Relaxed structures from a DFT study of an N dangling bond (backed by two Si) near the interface of Si3N4 on the polar faces of Al0.25Ga0.75N

They can include metastable forms and reference structures, such as a clean host or a free molecule. Learned potentials proposed many of the starting structures, and made any amorphous part.

A reaction's end (Al20Ga55H21N146Si50), relaxed in HSE06:
292
Lattice="11.4786 0 0 -0.4415 11.4701 0 -0.3003 -0.2072 23.7841" pbc="T T T"
H 7.293 10.312 0.021
N 10.198 1.204 0.475
N 0.04 6.634 0.534
N 9.173 4.412 0.678
N 6.991 1.982 0.801
N 3.832 2.717 0.832
N 0.752 3.525 0.837
N 6.089 5.028 0.765
N 2.123 8.901 0.846
N 10.562 9.683 0.829
N 4.304 11.077 0.77
N 8.305 7.374 0.921
N 5.244 8.042 0.917
N 1.636 0.417 0.956
N 3.1 5.808 0.962
N 7.47 10.421 1.007
Ga 8.742 2.502 1.246
Ga 10.14 7.859 1.335
Al 9.251 10.97 1.321
Ga 6.538 0.275 1.423
Ga 3.362 0.895 1.436
Al 0.406 1.681 1.357
Ga 5.688 3.192 1.399
Ga 10.951 4.875 1.395
Ga 7.833 5.575 1.445
Ga 1.788 7.051 1.376
Al 0.838 10.19 1.425
Ga 2.579 4.096 1.459
Al 4.763 6.269 1.456
Ga 6.987 8.631 1.548
Ga 3.9 9.33 1.496
N 9.226 10.936 3.237
N 0.357 1.755 3.272
N 8.791 2.515 3.253
N 10.963 4.845 3.308
N 10.101 7.839 3.295
N 0.86 10.074 3.331
N 6.526 0.203 3.371
N 3.493 0.953 3.382
N 5.661 3.32 3.357
N 2.574 4.053 3.405
N 7.825 5.545 3.368
N 4.825 6.327 3.376
N 1.732 7.11 3.372
N 3.897 9.319 3.421
N 6.948 8.611 3.454
Ga 1.686 0.445 3.917
Ga 10.097 1.241 3.942
Ga 6.997 2.011 3.929
Al 3.04 5.827 3.923
Ga 10.545 9.645 3.932
Ga 3.902 2.753 3.989
Ga 0.802 3.52 3.965
Ga 9.202 4.285 3.953
Al 6.088 5.053 3.977
Ga -0.034 6.605 3.995
Ga 8.33 7.339 3.981
Al 5.215 8.076 4.016
Al 2.138 8.851 3.998
Ga 7.452 10.433 3.971
Ga 4.344 11.141 4.035
N 2.998 5.837 5.85
N 1.693 0.455 5.89
N 10.095 1.222 5.893
N 6.986 1.953 5.901
N 3.893 2.746 5.93
N 0.773 3.539 5.918
N 9.251 4.295 5.902
N 6.106 5.038 5.862
N -0.033 6.552 5.944
N 8.334 7.355 5.916
N 5.191 8.123 5.895
N 2.163 8.845 5.899
N 10.533 9.645 5.883
N 7.421 10.45 5.923
N 4.367 11.124 5.985
Al 6.546 0.208 6.532
Ga 8.76 2.494 6.514
Ga 5.666 3.254 6.535
Ga 2.566 4.045 6.525
Al 10.982 4.794 6.527
Ga 7.872 5.552 6.501
Ga 4.772 6.314 6.518
Al 1.721 7.086 6.493
Ga 10.112 7.866 6.536
Ga 6.974 8.638 6.508
Al 3.894 9.358 6.524
Ga 0.83 10.139 6.545
Ga 9.209 10.911 6.544
Ga 3.452 0.96 6.561
Ga 0.383 1.733 6.555
N 6.535 0.209 8.436
N 10.992 4.778 8.423
N 7.825 5.545 8.436
N 1.724 7.084 8.383
N 3.921 9.32 8.414
N 3.423 0.993 8.522
N 0.413 1.691 8.522
N 8.755 2.494 8.455
N 5.628 3.277 8.493
N 2.607 3.998 8.486
N 4.824 6.306 8.477
N 10.104 7.898 8.477
N 6.944 8.618 8.451
N 0.842 10.178 8.515
N 9.208 10.907 8.496
Ga 9.199 4.302 9.033
Ga -0.04 6.589 9.032
Ga 8.312 7.35 9.02
Al 5.221 8.08 9.031
Ga 10.086 1.229 9.109
Ga 6.978 1.992 9.092
Al 3.894 2.751 9.105
Ga 0.841 3.5 9.143
Al 6.105 5.025 9.055
Ga 3.019 5.803 9.096
Ga 2.152 8.846 9.105
Ga 7.423 10.401 9.087
Ga 4.309 11.125 9.062
Al 1.714 0.444 9.152
Ga 10.555 9.682 9.187
N 6.125 4.992 10.95
N 8.341 7.371 10.928
N 5.209 8.074 10.92
N 3.898 2.755 11.006
N 9.195 4.304 10.954
N 2.961 5.827 11.042
N -0.018 6.623 10.955
N 4.263 11.037 11.003
N 1.686 0.435 11.064
N 10.063 1.289 11.052
N 7.033 1.972 11.062
N 0.817 3.467 11.142
N 2.174 8.795 11.075
N 7.424 10.403 11.052
N 10.548 9.741 11.206
Ga 10.971 4.842 11.546
Ga 6.46 0.162 11.593
Al 8.781 2.573 11.579
Ga 5.663 3.221 11.629
Ga 7.861 5.609 11.588
Ga 4.778 6.259 11.564
Ga 10.098 7.882 11.608
Ga 6.982 8.585 11.567
Al 3.923 9.254 11.596
Ga 3.466 0.954 11.687
Al 0.351 1.675 11.661
Al 1.667 7.058 11.679
Ga 2.595 4.044 11.806
Ga 0.93 10.109 11.835
Ga 9.126 11.023 11.75
H 0.243 1.307 13.215
H 3.638 1.094 13.277
N 6.083 0.033 13.429
N 8.925 2.944 13.381
N 10.808 5.167 13.462
N 8.076 5.763 13.5
N 5.004 6.099 13.463
N 9.996 7.794 13.5
N 6.977 8.271 13.456
N 1.392 7.153 13.552
N 4.049 8.687 13.555
N 5.56 3.135 13.736
N 2.939 4.281 13.675
N 9.005 0.013 13.806
N 1.556 9.832 13.807
H 6.529 3.397 13.946
H -0.039 4.444 13.908
Si 9.159 4.562 13.934
H 4.259 9.62 13.943
Si 8.396 7.401 14.009
Si 5.485 7.609 14.043
Si -0.214 6.804 14.117
Si 4.53 4.651 14.227
Si 2.378 8.344 14.311
H 9.297 10.987 14.349
H 1.399 1.436 14.519
Si 5.621 1.367 14.459
Si 6.947 11.2 14.488
Si 8.827 1.745 14.576
N 0.538 3.395 15.018
Si 2.097 3.916 15.124
Si 0.877 10.58 15.098
N 7.251 1.393 15.16
N 1.539 0.838 15.341
N 9.214 4.311 15.595
N 10.683 10.677 15.556
N 3.349 2.748 15.712
N 8.467 7.864 15.716
N 4.673 0.474 15.78
N 10.035 1.845 15.815
N 5.679 7.668 15.755
N 6.594 10.187 15.79
N -0.384 6.786 15.87
Si 10.667 3.471 15.99
N 4.712 4.839 15.955
N 2.795 8.099 16.014
Si -0.19 0.831 16.186
Si 3.092 1.19 16.187
H 9.043 5.093 16.208
N 1.967 5.296 16.262
Si 7.035 8.594 16.289
Si 9.816 7.586 16.745
N 1.329 10.149 16.746
Si 4.526 3.356 16.839
Si 4.368 7.945 16.753
Si 5.291 10.873 16.789
H 6.408 2.068 16.928
Si 0.489 5.73 17.004
Si 3.446 5.405 17.059
Si -0.336 10.227 17.177
Si 2.522 9.206 17.438
N 4.254 9.593 17.39
N 11.043 4.219 17.48
N 5.676 2.363 17.58
H 6.804 6.072 17.701
N 2.582 1.358 17.795
N 10.341 8.925 17.788
N -0.147 0.337 17.877
N 9.395 6.456 17.949
N 6.852 0.135 18.038
N 4.061 6.717 17.953
N 7.082 8.782 18.006
N 3.494 4.015 18.064
H 2.112 0.599 18.257
H 8.786 2.14 18.441
N 0.597 6.746 18.441
Si 7.927 6.009 18.651
Si 7.372 10.371 18.734
Si 2.67 2.748 18.8
Si 10.054 3.901 18.905
Si 5.907 1.295 19.012
N 9.633 2.215 18.997
N 8.348 4.446 19.199
Si 10.566 6.518 19.229
N 2.095 8.87 19.163
Si 10.352 0.702 19.304
N 8.984 10.678 19.351
Si 10.115 9.303 19.489
Si 6.501 8.138 19.57
Si 4.271 6.295 19.673
N 4.98 -0.051 19.809
N 1.3 3.043 19.829
Si 1.597 7.277 19.772
N 10.921 4.986 19.943
N 3.811 2.304 19.98
N 5.418 4.92 20.031
N 2.562 5.879 20.123
N 7.495 6.875 20.104
N 4.893 7.943 20.12
N 6.392 2.499 20.225
N 9.896 7.785 20.171
N 6.642 9.766 20.171
Si 7.102 4.069 20.294
N 2.139 0.331 20.356
N -0.024 9.902 20.439
Si 1.719 10.074 20.423
Si 1.118 4.673 20.467
Si 4.89 3.381 20.611
Si 3.773 0.743 20.657
Si 4.786 9.753 20.65
Si 1.13 1.613 20.909
N 10.99 0.947 21.006
H -0.384 10.709 20.962
Si 8.691 7.385 21.321
H 0.145 8.228 21.348
N 0.696 7.373 21.396
N 3.14 9.899 21.512
Si 7.262 10.101 21.771
N 8.374 0.286 22.018
N 7.345 4.332 22.035
N 0.774 4.837 22.184
N 9.542 6.04 22.216
N 8.201 8.754 22.178
H 7.566 0.838 22.324
N 4.066 0.946 22.333
N 4.506 3.649 22.268
N 5.53 10.159 22.253
Si 9.809 1.264 22.387
N 1.667 2.304 22.397
N 10.108 3.042 22.387
H 5.459 6.144 22.398
Si -0.168 6.247 22.492
Si 8.956 4.414 22.689
Si 5.761 4.754 22.794
Si 4.051 10.834 22.805
Si 3.421 2.419 22.897
Si 0.368 3.357 22.898
H 1.89 8.68 23.611
H 10.213 9.457 23.591
H 7.952 7.327 23.696
H 4.974 7.883 23.682
